Relaxed structures from a DFT study of Mo(NtBu)2(NMe2)2 adsorbed on α-cristobalite SiO2(101) with 4.9 single silanols per nm²

They can include metastable forms and reference structures, such as a clean host or a free molecule. Learned potentials proposed many of the starting structures, and made any amorphous part.

A slab (C12H46MoN4O64Si32), relaxed in r2SCAN+rVV10 with the first 40 atoms held:
159
Lattice="12.8567 0 0 -2.0524 12.6918 0 0 0 32" pbc="T T F"
H 7.08 2.814 5
H 3.353 5.987 5
H -0.375 9.16 5
H 8.755 12.333 5
H 1.73 0.184 5.474
H 10.859 3.357 5.474
H 7.132 6.53 5.474
H 3.405 9.703 5.474
O 5.86 1.102 6.332
O 2.133 4.275 6.332
O 11.262 7.448 6.332
O 7.535 10.621 6.332
Si 6.589 2.542 6.355
Si 2.862 5.715 6.355
Si -0.866 8.888 6.355
Si 8.264 12.061 6.355
Si 2.254 0.294 6.843
O 9.267 0.518 6.773
Si 11.383 3.467 6.843
O 5.539 3.691 6.773
Si 7.656 6.64 6.843
O 1.812 6.864 6.773
Si 3.929 9.813 6.843
O 10.941 10.037 6.773
O 0 2.816 6.898
O 9.129 5.989 6.898
O 5.402 9.162 6.898
O 1.675 12.335 6.898
Si 5.232 0.017 7.345
O 2.383 1.84 7.29
Si 1.505 3.19 7.345
O 11.512 5.013 7.29
Si 10.634 6.363 7.345
O 7.785 8.186 7.29
Si 6.907 9.536 7.345
O 4.058 11.358 7.29
O 7.806 2.577 7.414
O 4.078 5.75 7.414
O 0.351 8.923 7.414
O 9.48 12.096 7.414
Si 5.379 4.897 7.847
Si 10.775 11.237 7.846
Si 9.107 1.718 7.851
O 10.407 2.676 7.864
O 6.682 5.848 7.864
Si 1.648 8.066 7.853
O 2.954 9.017 7.864
O -0.774 12.189 7.865
O 5.252 0.63 8.842
O 1.547 3.806 8.838
O 10.633 6.998 8.831
O 6.976 10.169 8.819
O 8.926 1.133 9.347
O 10.535 10.658 9.331
O 5.187 4.347 9.352
O 1.434 7.503 9.352
O 0.071 2.138 10.234
O 5.485 8.528 10.236
Si 4.618 0.383 10.306
Si 0.88 3.54 10.279
O 9.236 5.34 10.306
Si 10.008 6.764 10.299
Si 6.298 9.928 10.252
O 1.787 11.658 10.3
O 5.276 11.149 10.519
O -0.124 4.756 10.621
O 3.627 1.606 10.662
O 8.991 7.961 10.672
Si 11.082 10.842 10.841
Si 9.413 1.335 10.877
Si 5.681 4.561 10.877
Si 1.948 7.681 10.878
O 3.425 7.054 11.038
O -0.315 10.175 10.962
O 10.88 0.71 11.123
O 7.139 3.91 11.101
O -1.624 12.406 11.225
O 9.519 2.898 11.259
O 5.806 6.116 11.3
O 2.069 9.236 11.31
O 5.785 0.375 11.434
Si 12.431 1.076 11.358
O 2.014 3.503 11.435
Si 8.683 4.274 11.397
O 11.204 6.771 11.388
Si 4.949 7.484 11.358
O 7.441 9.941 11.392
Si 1.188 10.595 11.373
Si 5.074 12.204 11.725
O 8.364 0.553 11.832
Si 3.395 2.741 11.796
O 4.623 3.795 11.827
Si -0.351 5.891 11.757
O 0.931 6.873 11.845
Si 8.778 9.116 11.799
O 10.052 10.106 11.842
O -0.211 1.734 12.839
O 5.164 8.132 12.836
O 8.809 4.871 12.901
H 4.987 9.078 12.944
O 1.126 11.229 12.852
O 4.909 11.298 13.058
H 0.676 1.638 13.207
H 9.691 5.113 13.207
O -0.686 5.176 13.182
O 3.191 2.099 13.271
H -0.391 4.265 13.286
O 8.612 8.505 13.288
H 1.883 11.504 13.392
H 7.8 8.015 13.453
H 7.115 1.958 13.716
H 6.197 3.471 13.675
H 3.993 1.896 13.792
H 7.433 11.987 13.913
H 5.019 11.717 13.952
C 6.603 2.698 14.331
H 9.654 0.811 14.812
H 1.828 9.71 14.883
C 7.642 12.415 14.894
H 7.339 3.174 14.991
H 6.383 9.971 14.997
N 5.519 2.081 15.101
H 4.367 3.844 15.117
H 3.567 9.984 15.103
H 0.272 11.601 15.146
H 8.654 12.124 15.181
N 2.358 11.676 15.409
C 2.578 10.235 15.485
N 5.307 12.35 15.555
H 2.923 0.43 15.802
C 4.766 3.107 15.823
C 1.007 12.036 15.831
C 6.64 11.91 15.942
Mo 5.768 0.313 15.981
C 6.649 10.377 15.975
H 7.646 10.013 16.227
H 3.926 2.667 16.361
H 5.406 3.634 16.543
H 2.498 9.871 16.519
H 5.937 10.008 16.716
H 0.797 11.685 16.851
H 9.016 0.871 17.302
C 6.99 12.471 17.318
H 7.992 12.149 17.61
N 5.601 0.569 17.694
H 6.276 12.12 18.063
H 3.297 0.655 19.024
H 4 2.281 18.983
C 5.465 0.686 19.121
H 6.502 2.587 19.193
C 4.088 1.289 19.428
H 2.743 11.33 19.352
H 7.551 1.187 19.453
H 4.493 11.537 19.515
C 6.567 1.604 19.661
C 3.524 11.983 19.745
H 3.947 1.38 20.507
H 6.46 1.725 20.741
H 3.417 12.043 20.83

A slab (C12H46MoN4O64Si32), relaxed in r2SCAN+rVV10 with the first 40 atoms held:
159
Lattice="12.8567 0 0 -2.0524 12.6918 0 0 0 32" pbc="T T F"
H 7.08 2.814 5
H 3.353 5.987 5
H -0.375 9.16 5
H 8.755 12.333 5
H 1.73 0.184 5.474
H 10.859 3.357 5.474
H 7.132 6.53 5.474
H 3.405 9.703 5.474
O 5.86 1.102 6.332
O 2.133 4.275 6.332
O 11.262 7.448 6.332
O 7.535 10.621 6.332
Si 6.589 2.542 6.355
Si 2.862 5.715 6.355
Si -0.866 8.888 6.355
Si 8.264 12.061 6.355
Si 2.254 0.294 6.843
O 9.267 0.518 6.773
Si 11.383 3.467 6.843
O 5.539 3.691 6.773
Si 7.656 6.64 6.843
O 1.812 6.864 6.773
Si 3.929 9.813 6.843
O 10.941 10.037 6.773
O 0 2.816 6.898
O 9.129 5.989 6.898
O 5.402 9.162 6.898
O 1.675 12.335 6.898
Si 5.232 0.017 7.345
O 2.383 1.84 7.29
Si 1.505 3.19 7.345
O 11.512 5.013 7.29
Si 10.634 6.363 7.345
O 7.785 8.186 7.29
Si 6.907 9.536 7.345
O 4.058 11.358 7.29
O 7.806 2.577 7.414
O 4.078 5.75 7.414
O 0.351 8.923 7.414
O 9.48 12.096 7.414
Si 1.649 8.066 7.848
Si 9.104 1.719 7.861
O 10.409 2.672 7.865
Si 5.372 4.894 7.853
O 6.684 5.838 7.866
O 2.953 9.019 7.864
Si 10.781 11.239 7.853
O -0.774 12.195 7.863
O 5.268 0.656 8.825
O 1.529 3.823 8.827
O 10.679 6.953 8.844
O 6.957 10.168 8.823
O 1.432 7.495 9.34
O 8.907 1.178 9.376
O 5.111 4.363 9.356
O 10.606 10.676 9.358
O 0.045 2.175 10.238
O 5.517 8.466 10.209
O 1.749 11.673 10.215
Si 4.597 0.391 10.26
Si 0.853 3.58 10.266
O 9.191 5.342 10.321
Si 10.024 6.733 10.298
Si 6.292 9.887 10.261
O 3.582 1.597 10.604
O -0.148 4.796 10.607
O 9.035 7.978 10.574
O 5.256 11.089 10.571
Si 9.35 1.356 10.928
Si 5.616 4.529 10.884
Si 1.948 7.698 10.86
Si 11.071 10.895 10.895
O 7.08 3.87 11.003
O 3.416 7.062 11.036
O 10.834 0.769 11.165
O 2.073 9.263 11.247
O -0.314 10.289 11.158
O -1.686 12.463 11.275
O 5.749 0.376 11.396
Si 12.382 1.145 11.383
O 9.419 2.907 11.382
O 2.01 3.564 11.396
Si 8.587 4.292 11.403
O 5.758 6.072 11.357
O 11.172 6.729 11.437
Si 4.946 7.48 11.372
O 7.448 9.916 11.39
Si 1.243 10.64 11.365
Si 8.785 9.068 11.742
Si 5.012 12.184 11.736
Si 3.334 2.712 11.752
Si -0.332 5.904 11.782
O 0.906 6.942 11.835
O 10.018 10.119 11.844
O 8.323 0.505 11.852
O 4.59 3.727 11.851
O -0.264 1.84 12.847
O 5.111 8.29 12.756
O 1.496 11.333 12.825
O 8.673 4.915 12.9
H 8.582 5.87 13.018
O 8.611 8.211 13.098
H 4.922 10.453 13.132
H 2.415 11.3 13.129
O 4.667 11.39 13.12
H 0.651 1.882 13.157
O 3.008 1.974 13.169
H -0.634 4.239 13.228
O -0.437 5.183 13.229
H 3.299 1.058 13.256
H 5.386 7.822 13.627
H 8.302 8.627 13.94
H 8.02 11.132 13.852
H 4.402 5.611 14.127
H 6.108 5.247 14.403
H 10.313 5.678 14.697
C 5.228 5.725 14.841
H 10.149 10.145 14.83
H 10.12 7.419 14.941
H 3.461 7.722 14.92
H 6.618 11.414 14.89
C 7.708 11.414 14.859
H 8.061 12.432 15.042
N 5.484 7.147 15.082
C 9.993 6.446 15.407
H 8.595 4.152 15.576
C 4.293 7.802 15.631
N 7.829 9.111 15.617
H 4.944 5.188 15.758
N 8.604 6.233 15.782
H 4.492 8.862 15.8
C 9.818 10.456 15.823
C 8.286 10.458 15.908
H 10.204 11.46 16.011
Mo 7.204 7.53 16.122
C 8.394 4.906 16.345
H 10.641 6.379 16.29
H 3.984 7.351 16.583
H 10.24 9.772 16.562
H 7.363 4.779 16.68
H 9.062 4.73 17.199
C 7.83 10.876 17.304
H 6.74 10.865 17.366
H 8.183 11.884 17.53
N 6.765 7.483 17.809
H 8.225 10.188 18.054
H 4.96 5.987 19.064
H 4.685 8.518 19.133
C 6.562 7.44 19.232
H 6.565 5.272 19.285
H 6.097 9.551 19.403
C 5.914 6.095 19.583
H 8.584 6.757 19.606
H 8.391 8.515 19.685
C 5.643 8.592 19.651
C 7.921 7.561 19.929
H 5.736 6.027 20.658
H 5.46 8.558 20.727
H 7.797 7.5 21.012

A slab (C12H46MoN4O64Si32), relaxed in r2SCAN+rVV10 with the first 40 atoms held:
159
Lattice="12.8567 0 0 -2.0524 12.6918 0 0 0 32" pbc="T T F"
H 7.08 2.814 5
H 3.353 5.987 5
H -0.375 9.16 5
H 8.755 12.333 5
H 1.73 0.184 5.474
H 10.859 3.357 5.474
H 7.132 6.53 5.474
H 3.405 9.703 5.474
O 5.86 1.102 6.332
O 2.133 4.275 6.332
O 11.262 7.448 6.332
O 7.535 10.621 6.332
Si 6.589 2.542 6.355
Si 2.862 5.715 6.355
Si -0.866 8.888 6.355
Si 8.264 12.061 6.355
Si 2.254 0.294 6.843
O 9.267 0.518 6.773
Si 11.383 3.467 6.843
O 5.539 3.691 6.773
Si 7.656 6.64 6.843
O 1.812 6.864 6.773
Si 3.929 9.813 6.843
O 10.941 10.037 6.773
O 0 2.816 6.898
O 9.129 5.989 6.898
O 5.402 9.162 6.898
O 1.675 12.335 6.898
Si 5.232 0.017 7.345
O 2.383 1.84 7.29
Si 1.505 3.19 7.345
O 11.512 5.013 7.29
Si 10.634 6.363 7.345
O 7.785 8.186 7.29
Si 6.907 9.536 7.345
O 4.058 11.358 7.29
O 7.806 2.577 7.414
O 4.078 5.75 7.414
O 0.351 8.923 7.414
O 9.48 12.096 7.414
Si 1.647 8.064 7.848
Si 9.103 1.717 7.86
O 10.408 2.671 7.865
Si 5.378 4.893 7.853
O 6.681 5.846 7.864
O 2.952 9.016 7.865
Si 10.783 11.24 7.852
O -0.775 12.198 7.863
O 5.247 0.691 8.801
O 1.536 3.83 8.825
O 10.672 6.995 8.824
O 6.908 10.157 8.841
O 1.408 7.481 9.334
O 8.909 1.158 9.368
O 5.185 4.327 9.356
O 10.622 10.673 9.356
Si 4.594 0.422 10.242
O 0.056 2.169 10.221
O 9.199 5.33 10.229
O 1.794 11.675 10.217
Si 0.852 3.579 10.257
Si 9.988 6.748 10.257
O 5.451 8.518 10.27
Si 6.269 9.917 10.31
O 3.541 1.601 10.585
O -0.165 4.786 10.59
O 8.978 7.961 10.572
O 5.276 11.137 10.678
Si 9.372 1.356 10.911
Si 5.64 4.536 10.897
Si 1.914 7.676 10.857
Si 11.089 10.892 10.893
O 3.373 7.022 11.041
O 10.852 0.76 11.152
O 7.116 3.938 11.153
O 2.056 9.239 11.237
O -0.288 10.309 11.166
O 5.776 0.488 11.33
O 9.484 2.924 11.297
O 5.739 6.093 11.306
O -1.673 12.46 11.274
Si 12.398 1.141 11.371
O 1.998 3.582 11.401
Si 8.664 4.311 11.377
O 11.139 6.757 11.395
Si 4.893 7.473 11.379
O 7.452 9.899 11.417
Si 1.276 10.646 11.365
Si 3.326 2.719 11.736
Si -0.394 5.9 11.743
O 4.59 3.723 11.828
O 0.87 6.906 11.832
Si 8.796 9.062 11.752
O 10.035 10.103 11.824
Si 4.993 12.282 11.793
O 8.344 0.567 11.88
O -0.226 1.85 12.826
O 8.881 5.029 12.831
O 5.054 8.233 12.786
O 1.562 11.328 12.82
H 9.794 5.049 13.149
H 2.501 11.338 13.09
H 0.685 1.812 13.152
O 3.001 1.984 13.157
H -0.432 4.241 13.242
O -0.714 5.16 13.161
H 8.59 7.346 13.153
O 8.696 8.304 13.183
O 4.478 11.681 13.192
H 3.354 1.093 13.269
H 5.023 7.831 13.681
H 1.181 8.909 13.901
H 4.939 11.116 13.887
H 4.939 5.297 14.045
H 6.575 5.979 13.983
H 2.544 7.782 14.002
H 7.342 11.176 14.416
H 7.067 9.427 14.476
C 5.855 5.46 14.617
C 1.841 8.369 14.587
H 6.274 4.483 14.868
C 6.959 10.352 15.035
H 1.218 7.686 15.181
N 2.545 9.314 15.441
N 5.555 10.591 15.363
H 1.056 10.788 15.387
H 5.733 12.689 15.432
N 5.011 7.55 15.5
C 5.563 6.26 15.888
H 7.583 10.297 15.937
H 7.577 7.038 16.066
Mo 4.382 9.106 16.07
C 1.625 10.209 16.123
C 5.386 11.862 16.063
H 3.611 5.365 16.172
H 4.331 12.043 16.284
C 4.532 5.515 16.74
C 6.855 6.491 16.675
H 0.912 9.646 16.741
H 2.162 10.904 16.769
H 4.92 4.537 17.034
H 7.299 5.536 16.967
H 5.948 11.882 17.005
H 4.297 6.088 17.637
H 6.648 7.075 17.574
N 4.418 9.225 17.808
C 4.426 9.317 19.242
H 3.417 11.236 19.234
H 6.591 9.251 19.34
H 5.922 10.888 19.276
H 2.327 9.846 19.358
H 3.284 7.493 19.501
H 5.039 7.26 19.558
C 5.777 9.889 19.688
C 3.288 10.248 19.679
C 4.224 7.925 19.848
H 5.821 9.951 20.778
H 3.278 10.354 20.766
H 4.198 7.988 20.938

A slab (C12H46MoN4O64Si32), relaxed in r2SCAN+rVV10 with the first 40 atoms held:
159
Lattice="12.8567 0 0 -2.0524 12.6918 0 0 0 32" pbc="T T F"
H 7.08 2.814 5
H 3.353 5.987 5
H -0.375 9.16 5
H 8.755 12.333 5
H 1.73 0.184 5.474
H 10.859 3.357 5.474
H 7.132 6.53 5.474
H 3.405 9.703 5.474
O 5.86 1.102 6.332
O 2.133 4.275 6.332
O 11.262 7.448 6.332
O 7.535 10.621 6.332
Si 6.589 2.542 6.355
Si 2.862 5.715 6.355
Si -0.866 8.888 6.355
Si 8.264 12.061 6.355
Si 2.254 0.294 6.843
O 9.267 0.518 6.773
Si 11.383 3.467 6.843
O 5.539 3.691 6.773
Si 7.656 6.64 6.843
O 1.812 6.864 6.773
Si 3.929 9.813 6.843
O 10.941 10.037 6.773
O 0 2.816 6.898
O 9.129 5.989 6.898
O 5.402 9.162 6.898
O 1.675 12.335 6.898
Si 5.232 0.017 7.345
O 2.383 1.84 7.29
Si 1.505 3.19 7.345
O 11.512 5.013 7.29
Si 10.634 6.363 7.345
O 7.785 8.186 7.29
Si 6.907 9.536 7.345
O 4.058 11.358 7.29
O 7.806 2.577 7.414
O 4.078 5.75 7.414
O 0.351 8.923 7.414
O 9.48 12.096 7.414
Si 1.652 8.068 7.847
Si 9.103 1.718 7.854
O 10.409 2.671 7.866
Si 5.379 4.893 7.852
O 6.681 5.848 7.864
O 2.954 9.022 7.863
Si 10.779 11.235 7.855
O -0.776 12.192 7.864
O 5.257 0.657 8.824
O 1.483 3.814 8.839
O 10.669 7.008 8.818
O 6.94 10.189 8.816
O 1.472 7.495 9.344
O 10.593 10.64 9.349
O 8.884 1.153 9.351
O 5.195 4.332 9.356
O 9.281 5.297 10.243
O 5.526 8.484 10.215
O 1.729 11.693 10.229
Si 4.585 0.408 10.263
O 0.106 2.158 10.344
Si 0.868 3.587 10.317
Si 10.025 6.737 10.266
Si 6.278 9.919 10.255
O 3.576 1.615 10.611
O 8.961 7.913 10.59
O 5.238 11.102 10.6
O -0.146 4.783 10.702
Si 9.386 1.319 10.883
Si 5.695 4.521 10.886
Si 1.967 7.723 10.867
Si 11.067 10.832 10.888
O 10.852 0.679 11.057
O 7.176 3.926 11.103
O 3.438 7.107 11.105
O -0.31 10.232 11.135
O 2.098 9.289 11.242
O 9.521 2.874 11.303
O 5.799 6.081 11.3
O -1.683 12.394 11.269
O 5.746 0.403 11.391
Si 12.379 1.073 11.404
O 2.077 3.627 11.393
Si 8.724 4.273 11.376
O 11.187 6.803 11.381
Si 4.982 7.471 11.364
O 7.445 9.945 11.375
Si 1.23 10.644 11.365
Si 8.741 9.044 11.729
Si 5.012 12.227 11.745
O 8.338 0.526 11.833
Si 3.376 2.741 11.761
O 4.67 3.709 11.835
Si -0.345 5.955 11.81
O 0.921 6.967 11.827
O 10.03 10.016 11.835
O 8.921 4.983 12.837
O 5.195 8.194 12.815
O 1.445 11.322 12.835
O 12.443 1.647 12.914
O 8.356 8.3 13.132
O 3.063 2.034 13.192
H 9.798 4.881 13.233
H 8.625 7.376 13.212
H 6.103 8.169 13.15
H 2.357 11.312 13.159
O 4.664 11.493 13.159
H 3.303 1.106 13.29
H 0.435 1.933 13.267
O -0.588 5.316 13.264
H 4.98 10.588 13.266
H 4.167 5.347 13.787
H 2.874 6.559 13.814
H -0.345 8.626 13.781
H 2.469 4.842 13.932
H -0.487 5.947 14.05
C 3.198 5.602 14.222
H 10.49 7.632 14.342
H 11.205 3.512 14.58
H 1.16 8.177 14.611
C 0.094 8.352 14.75
H 0.784 3.018 15.156
N -0.55 7.147 15.271
C 10.858 7.314 15.325
H 10.613 2.043 15.36
H -0.037 9.212 15.421
C 10.879 3.088 15.53
H 10.38 6.372 15.601
C 3.307 5.678 15.747
H 5.276 6.583 15.742
H 0.195 1.454 15.773
H 3.945 7.751 15.758
H 9.995 3.622 15.886
C 0.411 2.492 16.038
H 3.118 3.533 15.977
H 4.786 4.116 15.958
H 10.552 8.084 16.046
C 4.283 6.79 16.148
C 3.776 4.334 16.31
N 2.007 6.012 16.268
C 12.011 3.19 16.561
H 1.195 2.508 16.797
N -0.572 4.587 16.79
Mo 0.328 6.095 16.751
H 4.358 6.858 17.235
H 3.782 4.359 17.401
H 11.352 1.501 17.75
C 11.571 2.562 17.889
H 1.933 8.11 18.24
H 10.673 3.056 18.263
N 0.186 6.972 18.494
H 12.36 2.663 18.636
C 1.194 7.884 19.007
H 11.329 5.929 19.106
H 0.732 8.824 19.333
C -0.802 6.637 19.503
H 11.521 7.537 19.834
H 1.711 7.449 19.874
H -0.324 6.192 20.387

The free adsorbate (C12H30MoN4), relaxed in r2SCAN+rVV10:
47
C12H30MoN4
Mo -0.485 0.161 -0.582
C 2.313 -2.593 -0.666
C 2.424 -1.063 -0.651
C 3.332 -0.592 -1.793
C 2.987 -0.592 0.692
N 1.114 -0.51 -0.861
H 1.905 -2.935 -1.618
H 1.65 -2.929 0.133
H 3.296 -3.049 -0.523
H 3.402 0.497 -1.795
H 4.336 -1.005 -1.68
H 2.929 -0.914 -2.755
H 2.341 -0.922 1.507
H 3.041 0.498 0.716
H 3.989 -0.996 0.854
C 0.315 1.53 2.905
C -0.852 0.615 2.52
C -0.657 -0.777 3.13
C -2.173 1.22 3.011
N -0.913 0.5 1.088
H 1.257 1.107 2.554
H 0.189 2.513 2.449
H 0.365 1.651 3.989
H -1.477 -1.435 2.837
H 0.277 -1.216 2.775
H -0.626 -0.719 4.22
H -2.325 2.206 2.57
H -2.167 1.322 4.099
H -3.011 0.582 2.727
C -1.473 2.939 -1.22
N -0.572 1.861 -1.571
C 0.246 2.188 -2.719
H -2.176 3.152 -2.038
H -2.05 2.684 -0.333
H -0.916 3.865 -1.018
H -0.373 2.366 -3.61
H 0.938 1.378 -2.938
H 0.827 3.104 -2.537
C -3.118 -1.348 -0.698
N -1.789 -1.159 -1.24
C -1.521 -2.059 -2.343
H -3.281 -0.69 0.153
H -3.261 -2.388 -0.368
H -3.889 -1.137 -1.452
H -0.506 -1.922 -2.711
H -2.217 -1.884 -3.176
H -1.639 -3.107 -2.03
